Relaxed structures from a DFT study of a Si dangling bond (backed by two Ge and one O) near the interface of HfO2/SiO2 on Si0.75Ge0.25(001) strained to Si

They can include metastable forms and reference structures, such as a clean host or a free molecule. Learned potentials proposed many of the starting structures, and made any amorphous part.

A reaction's end (Ge22H5Hf33O130Si100, charge +1), relaxed in r2SCAN:
290
Lattice="10.8885 0 0 0 10.8885 0 1.0626 -0.3853 38.1647" pbc="T T T"
O 2.84 2.764 0.077
O 8.305 8.13 0.118
Si 4.046 3.861 0.233
Si 9.465 9.27 0.213
Si 1.59 1.75 0.338
Si 1.975 7.05 0.342
Si 4.042 9.361 0.275
Si 7.201 6.974 0.413
Si 7.497 1.803 0.491
Si 9.138 3.57 0.488
Ge 2.813 0.041 1.538
Si 0.233 8.15 1.526
Si 8.504 0.052 1.641
Si 5.673 2.772 1.614
Ge 5.572 8.167 1.63
Ge 8.301 5.386 1.741
Si 3.08 5.507 1.66
Ge 0.062 2.756 1.77
Si 4.29 1.365 2.934
Ge 1.549 4.212 3.005
Si 9.8 6.784 2.975
Si 1.516 9.524 2.99
Ge 7.005 9.613 2.968
Si 6.911 4.088 3.141
Si 4.335 6.806 3.133
Si 9.761 1.293 3.179
Ge 8.39 8.16 4.35
Si 5.606 0.04 4.378
Ge 2.927 2.73 4.355
Si 8.341 2.712 4.433
Si 0.198 5.507 4.446
Si 2.908 8.2 4.385
Si 0.25 -0.041 4.48
Si 5.652 5.468 4.526
Si 1.584 1.369 5.81
Si 6.971 1.367 5.758
Si 4.253 4.099 5.787
Si 9.729 4.094 5.786
Si 7.038 6.83 5.833
Si 1.561 6.853 5.767
Si 4.282 9.55 5.778
Si 9.732 9.519 5.778
Ge 8.351 0.003 7.142
Ge 5.608 2.716 7.15
Si 2.962 0.044 7.173
Si 0.205 2.733 7.165
Ge 2.903 5.478 7.166
Si 8.407 5.473 7.178
Ge 11.062 8.149 7.176
Si 5.654 8.195 7.173
Si 9.732 1.371 8.53
Ge 6.994 4.12 8.545
Si 4.312 6.818 8.55
Ge 1.564 9.568 8.547
Si 4.29 1.371 8.593
Si 1.539 4.105 8.555
Si 9.72 6.799 8.606
Si 7.005 9.536 8.568
Si 5.687 0.029 9.939
Si 11.032 0.003 9.915
Si 2.945 2.794 9.906
Si 5.629 5.469 9.949
Si 8.357 8.185 9.949
Ge 8.354 2.701 9.953
Si 11.093 5.448 9.955
Ge 2.958 8.175 9.959
Si 1.55 1.396 11.137
Si 9.698 4.114 11.289
Si 1.558 6.807 11.332
Si 6.982 6.83 11.293
Si 4.369 9.561 11.292
Si 6.998 1.343 11.401
Si 4.306 4.114 11.362
Si 9.692 9.545 11.358
Ge 2.955 0.106 12.513
Ge 11.053 2.659 12.55
Si 2.974 5.533 12.708
Ge 8.332 5.477 12.698
Si 11.093 8.181 12.687
Si 8.333 -0.023 12.805
Si 5.658 2.731 12.766
Ge 5.678 8.19 12.754
Ge 1.56 4.071 13.889
Si 1.643 9.596 13.882
Si 4.285 1.329 14.081
Si 9.767 1.319 14.071
Si 9.741 6.85 14.084
Si 6.982 4.102 14.164
Si 4.233 6.909 14.192
Ge 7.03 9.524 14.356
Si 2.639 2.501 15.234
Si 10.917 5.212 15.238
Si 0.544 0.177 15.307
Si 8.711 2.971 15.323
Si 3.254 8.766 15.359
Si 5.049 10.416 15.408
Si 5.838 5.757 15.452
Si 8.249 7.833 15.632
O 1.568 1.376 15.754
O 9.816 4.103 15.81
O 7.061 6.749 15.896
H 0.798 5.822 16.343
O 3.072 3.307 16.578
O 8.172 2.197 16.661
O 11.184 10.244 16.714
H 5.285 -0.04 16.817
O 2.468 8.641 16.83
O 5.118 5.404 16.875
O 8.894 8.073 17.132
Si 1.27 9.357 17.681
Si 2.599 3.379 18.119
O 6.478 3.548 18.069
Si 7.864 2.714 18.16
O 1.073 3.969 18.236
O 10.032 5.904 18.167
Si 5.314 4.65 18.279
Si 9.786 7.494 18.364
O 11.216 8.248 18.391
O 2.691 1.898 18.74
O 9.23 3.461 18.664
O 3.829 4.216 18.801
Si 10.507 4.483 18.803
O 1.959 10.258 18.841
O 7.465 1.49 19.115
O 5.945 5.578 19.454
Si 2.066 0.754 19.672
O 9.008 7.73 19.803
O 0.566 1.28 20.043
O 6.676 10.067 20.14
Si 7.539 0.544 20.404
O 10.734 4.729 20.38
O 9.131 0.249 20.615
O 2.925 0.57 21.028
Si 6.385 5.182 20.961
Si 10.398 1.029 21.21
O 7.832 4.534 21.249
Si 9.2 7.984 21.392
Hf 6.005 8.79 21.455
O 5.288 4.146 21.599
O 6.375 6.65 21.679
O 7.073 1.218 21.793
O 3.258 5.753 21.832
O 10.36 8.954 21.767
Hf 9.722 4.46 21.977
O 10.035 2.411 22.063
O 4.157 8.227 22.077
O 7.852 8.557 22.217
O 2.846 3.141 22.327
O 9.332 6.575 22.253
O 1.555 7.694 22.317
Si 3.893 4.357 22.351
O 11.067 0.283 22.492
Si 3.016 7.177 22.539
O 5.407 10.266 22.726
Hf 3.14 1.03 22.929
O 11.293 4.81 23.308
Hf 0.7 9.234 23.285
Hf 7.579 6.62 23.486
O 2.594 9.956 23.455
Hf 6.579 0.849 23.672
O 4.898 1.947 23.735
O 1.597 1.813 23.904
O 3.847 4.584 24.015
O 6.469 4.992 23.995
Hf 10.44 1.541 24.103
O 8.86 4.856 24.119
O 8.411 1.976 24.168
O 3.344 7.192 24.218
O 5.882 7.598 24.217
Hf 1.848 3.827 24.329
Hf 4.45 9.181 24.273
O 11.463 7.83 24.825
Hf 10.432 6.031 24.882
O 8.728 7.444 24.943
O 10.642 10.607 24.896
O 6.227 10.144 25.039
O 3.72 0.335 25.229
Hf 7.512 3.6 25.175
Hf 5.039 5.914 25.15
O 10.998 3.068 25.42
O 1.377 5.478 25.629
O 6.581 1.666 25.701
Hf 4.539 2.198 25.863
O 2.715 3.013 26.069
O 5.591 4.005 26.116
Hf 2.156 7.317 26.163
O 3.718 8.768 26.186
O 6.697 6.274 26.498
O 3.758 6.016 26.679
O 8.618 9.763 26.678
O 9.787 5.992 26.765
Hf 6.846 -0.228 26.884
Hf 8.308 7.576 26.929
Hf 10.535 10.421 26.942
O 1.46 0.776 27.025
O 1.286 9.121 27.032
O 7.995 3.752 27.076
Hf 3.032 10.476 27.05
O 9.928 1.449 27.204
Hf 0.939 2.717 27.303
O 4.688 0.909 27.52
O 6.493 8.836 27.701
Hf 6.51 4.915 28.054
O 1.938 6.901 28.232
O 9.977 7.935 28.185
O 7.259 1.127 28.357
O 10.391 3.906 28.367
Hf 8.876 2.492 28.538
O 2.23 3.803 28.49
O 4.892 3.69 28.654
Hf 3.378 5.481 28.652
O 8.025 6.163 28.715
Hf 9.957 5.851 28.904
O 5.216 6.411 29.012
O 2.785 9.705 29.025
O 10.624 10.324 29.044
Hf 0.835 8.503 29.133
Hf 5.593 1.886 29.354
O 0.931 1.859 29.533
Hf 5.768 8.35 29.501
O 7.293 3.456 29.568
O 5.385 10.468 29.846
O 3.718 1.501 30.056
Hf 2.356 2.975 30.349
O 11.066 6.934 30.284
O 9.28 1.872 30.438
O 7.368 8.216 30.506
O 2.889 5.152 30.56
Hf 10.891 0.48 30.745
Hf 3.57 10.386 30.67
O 9.532 4.658 30.9
O 4.382 8.438 31.047
O 0.951 9.341 31.054
O 5.847 2.486 31.4
Hf 7.926 3.225 31.552
O 1.961 0.809 31.778
O 1.056 3.676 31.817
Si 10.571 4.491 32.114
Si 7.697 8.397 32.075
O 3.506 3.381 32.221
O 7.048 4.91 32.23
Hf 11.14 7.862 32.293
O 9.862 0.048 32.426
O 9.151 7.828 32.353
O 2.397 7.213 32.517
O 7.434 9.932 32.478
Hf 2.502 5.166 32.608
Si 4.832 2.594 32.675
O 7.805 1.687 32.782
O 11.24 5.803 32.776
O 6.473 7.568 32.876
O 3.25 9.813 32.921
Hf 4.114 7.953 32.965
Si 8.394 0.224 33.08
O 4.259 1.114 33.056
O 4.702 5.946 33.143
Si 2.758 0.456 33.173
O 9.749 3.574 33.212
Si 6.362 5.913 33.251
O 5.43 3.319 34.009
O 11.183 8.694 34.098
O 1.916 0.757 34.479
O 2.422 5.147 34.592
O 8.246 0.046 34.703
O 7.158 5.839 34.664
Si 9.961 3.419 34.876
O 11.493 2.873 35.206
O 3.419 7.531 35.17
O 8.767 2.492 35.407
O 9.617 4.904 35.406
O 9.215 7.464 35.39
O 3.469 2.536 35.476
Si 5.098 2.788 35.536
Si 10.71 8.125 35.523
Si 1.94 1.948 35.593
Si 8.466 6.044 35.623
Si 7.787 1.223 35.714
O 6.174 1.551 35.66
Si 2.317 6.299 35.677
O 11.746 6.921 35.877
H 3.802 7.921 35.985
O 5.428 3.787 36.783
O 10.813 9.186 36.772
O 1.846 1.258 37.051
O 2.739 5.788 37.145
O 7.855 5.964 37.12
O 8.11 0.757 37.214
H 5.749 9.543 37.221
H 10.692 3.622 37.331
O 3.992 7.875 37.853

A reaction's end (Ge22H5Hf33O130Si100, charge +1), relaxed in r2SCAN:
290
Lattice="10.8885 0 0 0 10.8885 0 1.0626 -0.3853 38.1647" pbc="T T T"
O 2.839 2.765 0.09
O 8.289 8.153 0.144
Si 4.053 3.86 0.213
Si 9.469 9.277 0.191
Si 1.544 1.814 0.305
Si 1.956 7.008 0.308
Si 7.227 6.959 0.38
Si 7.499 1.8 0.474
Si 9.133 3.579 0.477
Si 3.925 9.284 0.731
Si 0.219 8.124 1.498
Si 8.522 0.058 1.629
Ge 2.761 0.179 1.61
Si 5.682 2.779 1.604
Si 3.063 5.481 1.645
Ge 8.305 5.387 1.741
Ge 5.668 8.125 1.728
Ge 10.934 2.779 1.782
Si 4.325 1.407 2.981
Ge 1.558 4.203 3.024
Si 9.803 6.785 2.982
Si 1.509 9.474 2.989
Ge 7.056 9.642 3.013
Si 6.922 4.082 3.141
Si 9.771 1.286 3.18
Si 4.306 6.757 3.155
Si 5.62 0.043 4.405
Ge 2.935 2.742 4.392
Si 8.354 2.707 4.438
Si 2.917 8.185 4.403
Ge 8.415 8.156 4.378
Si 0.267 -0.042 4.484
Si 0.201 5.504 4.453
Si 5.665 5.45 4.541
Si 1.596 1.362 5.826
Si 6.986 1.373 5.778
Si 4.262 4.103 5.82
Si 9.736 4.09 5.795
Si 1.562 6.844 5.784
Si 7.044 6.828 5.844
Si 4.29 9.546 5.791
Si 9.756 9.514 5.797
Si 2.97 0.037 7.189
Ge 8.367 0.004 7.155
Si 0.211 2.729 7.176
Ge 5.619 2.716 7.173
Ge 2.91 5.481 7.189
Si 8.413 5.468 7.188
Ge 11.076 8.146 7.199
Si 5.66 8.19 7.186
Si 9.743 1.37 8.548
Si 4.297 1.366 8.607
Si 1.546 4.099 8.568
Ge 7.005 4.12 8.564
Si 4.321 6.819 8.57
Si 9.725 6.793 8.619
Si 7.017 9.531 8.578
Ge 1.576 9.564 8.568
Si 5.698 0.025 9.949
Si 11.041 0 9.932
Si 2.952 2.789 9.92
Ge 8.363 2.697 9.97
Si 11.098 5.442 9.967
Si 5.636 5.467 9.967
Ge 2.967 8.172 9.979
Si 8.364 8.179 9.962
Si 1.558 1.393 11.153
Si 9.705 4.11 11.306
Si 1.563 6.801 11.344
Si 6.989 6.826 11.311
Si 4.38 9.56 11.307
Si 7.004 1.339 11.415
Si 4.313 4.109 11.377
Si 9.698 9.539 11.371
Ge 2.964 0.104 12.527
Ge 11.059 2.654 12.565
Si 2.978 5.529 12.72
Ge 8.336 5.469 12.716
Si 11.099 8.175 12.699
Si 8.338 -0.03 12.816
Si 5.664 2.726 12.782
Ge 5.686 8.188 12.768
Ge 1.564 4.068 13.901
Si 1.649 9.591 13.889
Si 4.29 1.325 14.097
Si 9.77 1.312 14.082
Si 9.747 6.844 14.097
Si 6.984 4.096 14.183
Si 4.237 6.908 14.2
Ge 7.036 9.519 14.37
Si 2.641 2.498 15.249
Si 0.546 0.167 15.316
Si 8.713 2.959 15.341
Si 10.923 5.207 15.254
Si 3.257 8.763 15.373
Si 5.055 10.412 15.423
Si 5.835 5.753 15.466
Si 8.254 7.827 15.644
O 1.569 1.368 15.75
O 9.82 4.093 15.809
O 7.063 6.744 15.892
H 0.809 5.816 16.354
O 3.066 3.305 16.586
O 8.18 2.178 16.672
O 11.185 10.231 16.714
H 5.296 -0.043 16.828
O 2.468 8.636 16.834
O 5.1 5.415 16.879
O 8.899 8.069 17.134
Si 1.27 9.35 17.696
O 6.481 3.561 18.022
Si 2.594 3.372 18.135
Si 7.855 2.714 18.169
O 1.068 3.966 18.239
O 10.03 5.896 18.157
Si 5.313 4.65 18.282
Si 9.784 7.483 18.375
O 11.217 8.235 18.39
O 2.687 1.888 18.74
O 9.227 3.456 18.659
O 3.83 4.209 18.802
Si 10.503 4.48 18.817
O 1.958 10.256 18.843
O 7.423 1.509 19.129
O 5.951 5.572 19.45
Si 2.065 0.75 19.688
O 8.997 7.722 19.797
O 0.565 1.277 20.045
O 6.664 10.067 20.135
Si 7.526 0.543 20.41
O 10.727 4.734 20.384
O 9.125 0.26 20.578
O 2.928 0.562 21.034
Si 6.384 5.184 20.966
Si 10.384 1.03 21.207
O 7.829 4.527 21.234
Si 9.191 7.985 21.391
Hf 5.995 8.797 21.468
O 5.281 4.15 21.591
O 6.379 6.657 21.669
O 10.362 8.951 21.737
O 7.077 1.203 21.805
O 3.248 5.749 21.819
Hf 9.711 4.459 21.99
O 4.145 8.223 22.044
O 10.023 2.413 22.053
O 9.319 6.577 22.246
O 7.851 8.568 22.215
O 2.847 3.133 22.32
Si 3.885 4.356 22.347
O 1.545 7.69 22.302
O 11.036 0.276 22.488
Si 3.007 7.176 22.525
O 5.387 10.272 22.73
Hf 3.143 1.027 22.945
O 11.287 4.81 23.302
Hf 0.688 9.227 23.276
O 2.578 9.948 23.445
Hf 7.574 6.631 23.493
Hf 6.573 0.843 23.691
O 4.898 1.952 23.737
O 1.584 1.808 23.889
O 3.835 4.59 24.006
O 6.463 5.001 23.978
Hf 10.428 1.534 24.108
O 8.853 4.857 24.108
O 8.402 1.978 24.162
O 3.338 7.196 24.201
O 5.872 7.607 24.2
Hf 1.839 3.822 24.326
Hf 4.432 9.183 24.277
O 11.455 7.822 24.812
Hf 10.423 6.026 24.887
O 8.722 7.446 24.946
O 10.627 10.596 24.885
O 6.212 10.14 25.045
Hf 5.031 5.915 25.139
O 3.708 0.333 25.21
Hf 7.497 3.6 25.168
O 10.991 3.068 25.411
O 1.372 5.473 25.623
O 6.574 1.664 25.702
Hf 4.534 2.196 25.869
O 2.708 3.006 26.055
O 5.58 4.005 26.091
Hf 2.147 7.311 26.159
O 3.706 8.766 26.179
O 6.691 6.266 26.483
O 3.752 6.017 26.665
O 8.597 9.759 26.677
O 9.78 5.987 26.764
Hf 6.815 -0.253 26.906
Hf 8.29 7.577 26.937
Hf 10.515 10.415 26.934
O 1.446 0.77 27.006
O 1.271 9.113 27.018
Hf 3.014 10.47 27.048
O 7.986 3.75 27.064
O 9.914 1.447 27.183
Hf 0.93 2.711 27.304
O 4.677 0.891 27.507
O 6.482 8.811 27.71
Hf 6.499 4.911 28.047
O 1.929 6.892 28.221
O 9.966 7.933 28.178
O 7.255 1.123 28.346
O 10.379 3.905 28.358
Hf 8.865 2.488 28.522
O 2.229 3.786 28.476
O 4.891 3.667 28.618
Hf 3.37 5.466 28.642
O 8.017 6.159 28.707
Hf 9.95 5.849 28.9
O 5.213 6.388 29.008
O 2.771 9.697 29.01
O 10.61 10.326 29.023
Hf 0.827 8.505 29.121
Hf 5.583 1.869 29.348
O 0.911 1.862 29.501
Hf 5.76 8.328 29.54
O 7.285 3.455 29.558
O 5.391 10.475 29.809
O 3.715 1.497 30.056
O 11.065 6.934 30.274
O 9.262 1.868 30.427
Hf 2.344 2.962 30.351
O 2.891 5.114 30.536
O 7.394 8.223 30.499
Hf 10.884 0.485 30.725
Hf 3.584 10.351 30.663
O 9.525 4.657 30.896
O 0.928 9.362 31.03
O 4.412 8.473 31.067
O 5.847 2.474 31.394
Hf 7.92 3.223 31.536
O 1.923 0.872 31.752
O 1.049 3.687 31.81
Si 10.569 4.502 32.107
Si 7.717 8.398 32.069
O 3.5 3.381 32.222
O 7.056 4.9 32.227
Hf 11.171 7.866 32.276
O 9.875 0.073 32.43
O 2.392 7.217 32.428
O 9.178 7.847 32.352
O 7.447 9.937 32.478
Hf 2.51 5.19 32.597
Si 4.821 2.586 32.658
O 7.806 1.698 32.798
O 11.227 5.812 32.778
O 3.162 9.833 32.839
O 6.513 7.566 32.873
Si 8.404 0.233 33.069
Si 2.722 0.473 33.13
O 4.239 1.111 33.052
O 4.713 5.95 33.103
Hf 4.062 7.97 33.118
O 9.749 3.584 33.213
Si 6.363 5.928 33.222
O 5.43 3.305 33.998
O 11.201 8.7 34.092
H 5.645 9.599 34.378
O 1.904 0.779 34.458
O 2.423 5.174 34.575
O 7.167 5.835 34.648
O 8.252 0.047 34.701
Si 9.962 3.43 34.862
H 5.149 9.351 34.886
O 3.395 7.603 34.989
O 11.491 2.891 35.215
O 8.783 2.495 35.426
O 9.617 4.902 35.426
O 9.246 7.461 35.408
O 3.474 2.534 35.497
Si 5.102 2.785 35.515
Si 10.753 8.117 35.511
Si 1.937 1.967 35.559
Si 8.471 6.051 35.593
Si 2.423 6.431 35.578
Si 7.796 1.228 35.698
O 6.18 1.55 35.67
O 11.806 6.953 35.91
O 5.439 3.775 36.78
O 10.807 9.196 36.769
O 1.825 1.281 37.035
O 2.866 5.866 37.055
O 7.85 5.977 37.105
O 8.105 0.752 37.211
H 10.725 3.638 37.341
O 4.009 7.917 38.094

A reaction's end (Ge22H5Hf33O130Si100, charge +1), relaxed in HSE06:
290
Lattice="10.8885 0 0 0 10.8885 0 1.0626 -0.3853 38.1647" pbc="T T T"
O 2.853 2.754 0.095
Si 4.03 3.874 0.237
O 8.31 8.129 0.161
Si 9.479 9.252 0.221
Si 1.61 1.733 0.343
Si 2.002 7.061 0.29
Si 4.072 9.38 0.297
Si 7.199 6.974 0.417
Si 9.179 3.585 0.522
Si 7.553 1.835 0.602
Si 0.255 8.132 1.507
Ge 2.83 0.043 1.558
Si 5.65 2.764 1.604
Si 3.058 5.51 1.649
Ge 5.582 8.168 1.647
Si 8.52 0.021 1.684
Ge 0.089 2.738 1.789
Ge 8.302 5.39 1.752
Si 4.295 1.356 2.951
Ge 1.563 4.211 3.015
Si 9.816 6.787 2.97
Si 1.52 9.512 2.984
Ge 7.004 9.594 2.998
Si 6.922 4.066 3.133
Si 4.332 6.791 3.124
Si 9.778 1.287 3.199
Si 5.61 0.035 4.392
Ge 2.938 2.73 4.364
Si 8.348 2.701 4.438
Si 0.201 5.504 4.445
Ge 8.408 8.147 4.36
Si 2.911 8.189 4.378
Si 5.65 5.45 4.514
Si 0.264 10.827 4.486
Si 1.592 1.359 5.809
Si 6.976 1.359 5.763
Si 4.26 4.095 5.794
Si 9.734 4.09 5.784
Si 1.566 6.847 5.762
Si 7.041 6.812 5.824
Si 4.281 9.538 5.777
Si 9.742 9.51 5.786
Ge 8.356 -0.005 7.142
Si 2.966 0.035 7.171
Si 0.21 2.725 7.158
Ge 5.612 2.709 7.152
Ge 2.905 5.474 7.164
Si 8.409 5.463 7.174
Ge 11.07 8.139 7.179
Si 5.657 8.182 7.162
Si 9.738 1.365 8.526
Si 1.541 4.096 8.547
Ge 6.999 4.113 8.545
Si 4.317 6.812 8.545
Ge 1.569 9.562 8.546
Si 4.291 1.361 8.59
Si 9.722 6.789 8.602
Si 7.006 9.524 8.56
Si 5.69 0.017 9.929
Si 11.033 -0.004 9.909
Ge 8.358 2.691 9.95
Si 2.946 2.787 9.898
Si 11.095 5.438 9.947
Si 5.629 5.462 9.942
Si 8.358 8.175 9.939
Ge 2.963 8.168 9.955
Si 1.55 1.39 11.125
Si 9.701 4.108 11.282
Si 1.559 6.798 11.322
Si 6.981 6.824 11.281
Si 9.692 9.537 11.346
Si 4.374 9.555 11.286
Si 6.997 1.332 11.393
Si 4.306 4.107 11.352
Ge 2.957 0.102 12.5
Ge 11.052 2.649 12.539
Si 2.978 5.53 12.695
Ge 8.33 5.471 12.684
Ge 5.682 8.182 12.745
Si 11.092 8.172 12.671
Si 8.333 -0.035 12.791
Si 5.655 2.723 12.752
Ge 1.561 4.068 13.871
Si 1.643 9.586 13.861
Si 4.284 1.324 14.069
Si 9.762 1.308 14.057
Si 6.978 4.096 14.145
Si 9.738 6.845 14.068
Si 4.235 6.904 14.181
Ge 7.032 9.513 14.343
Si 2.635 2.495 15.22
Si 10.908 5.202 15.215
Si 0.543 0.167 15.283
Si 8.7 2.96 15.305
Si 3.255 8.763 15.338
Si 5.84 5.749 15.44
Si 5.05 10.408 15.385
Si 8.25 7.824 15.623
O 1.563 1.367 15.711
O 9.804 4.093 15.766
O 7.063 6.74 15.868
H 0.779 5.805 16.328
O 8.16 2.195 16.643
O 3.049 3.295 16.567
O 11.191 10.238 16.687
H 5.289 -0.052 16.793
O 2.474 8.647 16.807
O 5.126 5.392 16.859
O 8.895 8.063 17.117
Si 1.276 9.359 17.662
Si 7.856 2.71 18.145
Si 2.582 3.378 18.11
O 6.465 3.531 18.052
O 1.063 3.979 18.227
O 10.04 5.91 18.159
Si 5.31 4.638 18.267
Si 9.79 7.496 18.355
O 11.219 8.25 18.361
O 9.218 3.472 18.625
O 2.662 1.902 18.734
O 3.82 4.212 18.773
Si 10.497 4.485 18.797
O 1.959 10.262 18.817
O 7.47 1.489 19.105
O 5.938 5.559 19.443
Si 2.05 0.751 19.664
O 9.021 7.74 19.789
O 11.434 1.253 20.035
O 6.655 10.072 20.125
Si 7.522 0.542 20.398
O 10.704 4.712 20.371
O 9.111 0.245 20.612
O 2.91 0.576 21.015
Si 6.364 5.179 20.959
Si 10.379 1.02 21.207
O 7.805 4.531 21.251
Si 9.187 7.978 21.385
Hf 5.986 8.79 21.442
O 5.26 4.156 21.593
O 6.352 6.65 21.663
O 7.053 1.211 21.784
O 3.234 5.76 21.834
O 10.339 8.942 21.785
Hf 9.697 4.455 21.978
O 10.021 2.403 22.052
O 4.146 8.228 22.062
O 9.306 6.566 22.233
O 7.833 8.544 22.192
O 2.832 3.15 22.328
O 1.548 7.709 22.311
Si 3.871 4.368 22.352
O 11.044 0.277 22.487
Si 3.004 7.188 22.536
O 5.413 10.248 22.729
Hf 3.114 1.037 22.92
O 11.259 4.802 23.308
Hf 0.691 9.237 23.287
O 2.588 9.963 23.443
Hf 7.557 6.622 23.478
Hf 6.564 0.847 23.67
O 4.87 1.927 23.725
O 1.572 1.823 23.883
O 3.827 4.593 24.01
O 6.452 4.998 23.995
Hf 10.423 1.546 24.096
O 8.837 4.859 24.107
O 8.391 1.983 24.161
O 3.331 7.203 24.21
O 5.865 7.595 24.215
Hf 1.828 3.831 24.331
Hf 4.436 9.186 24.277
O 11.446 7.83 24.82
Hf 10.408 6.033 24.878
O 8.706 7.434 24.938
O 10.628 10.617 24.89
O 6.205 10.152 25.047
O 3.697 0.331 25.237
Hf 7.487 3.603 25.178
Hf 5.024 5.911 25.153
O 10.986 3.061 25.417
O 1.355 5.483 25.614
O 6.556 1.675 25.681
Hf 4.518 2.188 25.855
O 2.695 3.009 26.053
O 5.57 4.004 26.107
Hf 2.14 7.314 26.164
O 3.693 8.771 26.181
O 6.68 6.266 26.498
O 3.736 6.021 26.674
O 8.599 9.763 26.674
O 9.767 5.992 26.759
Hf 6.82 -0.244 26.9
Hf 8.284 7.577 26.93
Hf 10.518 10.427 26.936
O 1.444 0.773 27.027
O 1.268 9.119 27.031
O 7.968 3.744 27.081
Hf 3.011 10.47 27.062
O 9.918 1.453 27.211
Hf 0.922 2.711 27.307
O 4.674 0.91 27.513
O 6.492 8.827 27.719
Hf 6.493 4.915 28.058
O 1.915 6.89 28.227
O 9.963 7.928 28.172
O 7.245 1.134 28.34
O 10.371 3.908 28.367
Hf 8.858 2.493 28.539
O 2.225 3.779 28.485
O 4.891 3.684 28.651
Hf 3.361 5.465 28.65
O 8.014 6.163 28.71
Hf 9.945 5.859 28.886
O 5.197 6.399 29.01
O 2.762 9.703 29.03
O 10.611 10.322 29.026
Hf 0.819 8.505 29.125
Hf 5.577 1.872 29.351
O 0.905 1.868 29.535
Hf 5.753 8.334 29.541
O 7.279 3.452 29.581
O 5.383 10.478 29.809
O 3.719 1.503 30.076
O 11.039 6.939 30.276
O 9.236 1.849 30.443
Hf 2.348 2.968 30.363
O 2.876 5.102 30.544
O 7.365 8.22 30.531
Hf 10.886 0.478 30.725
Hf 3.588 10.356 30.677
O 9.522 4.618 30.934
O 0.903 9.354 31.039
O 4.407 8.479 31.066
O 5.859 2.456 31.422
Hf 7.913 3.225 31.552
O 1.936 0.838 31.771
O 1.062 3.679 31.838
Si 10.578 4.483 32.133
Si 7.701 8.401 32.092
O 3.518 3.388 32.237
O 7.058 4.901 32.254
Hf 11.15 7.858 32.283
O 9.882 0.078 32.435
O 2.387 7.208 32.421
O 9.161 7.852 32.363
O 7.451 9.948 32.49
Hf 2.508 5.183 32.615
Si 4.825 2.579 32.678
O 11.226 5.808 32.771
O 7.822 1.71 32.867
O 6.504 7.58 32.915
O 3.204 9.832 32.871
Si 8.418 0.233 33.058
O 4.239 1.113 33.072
O 4.725 5.943 33.126
Hf 4.046 7.949 33.115
Si 2.732 0.464 33.154
O 9.791 3.578 33.266
Si 6.373 5.933 33.251
O 5.447 3.271 34.027
O 11.168 8.713 34.094
O 1.913 0.781 34.475
O 2.386 5.226 34.583
O 8.292 0.048 34.708
O 7.19 5.829 34.664
Si 10.019 3.457 34.906
O 3.407 7.619 34.981
O 11.524 2.884 35.267
O 9.245 7.465 35.414
O 3.494 2.518 35.514
O 8.828 2.516 35.475
O 9.643 4.917 35.461
Si 10.733 8.152 35.524
Si 7.814 1.285 35.601
Si 1.962 1.94 35.608
Si 5.104 2.803 35.554
Si 8.48 6.056 35.627
Si 2.424 6.471 35.605
O 6.238 1.591 35.755
O 11.827 7.047 35.951
O 5.431 3.796 36.8
O 10.696 9.254 36.777
H 8.851 -0.115 37.018
O 1.868 1.238 37.063
O 2.836 5.868 37.064
O 7.86 5.981 37.125
O 8.271 0.657 37.154
H 10.684 3.57 37.335
H 5.798 9.576 37.261
O 4.022 7.907 37.975
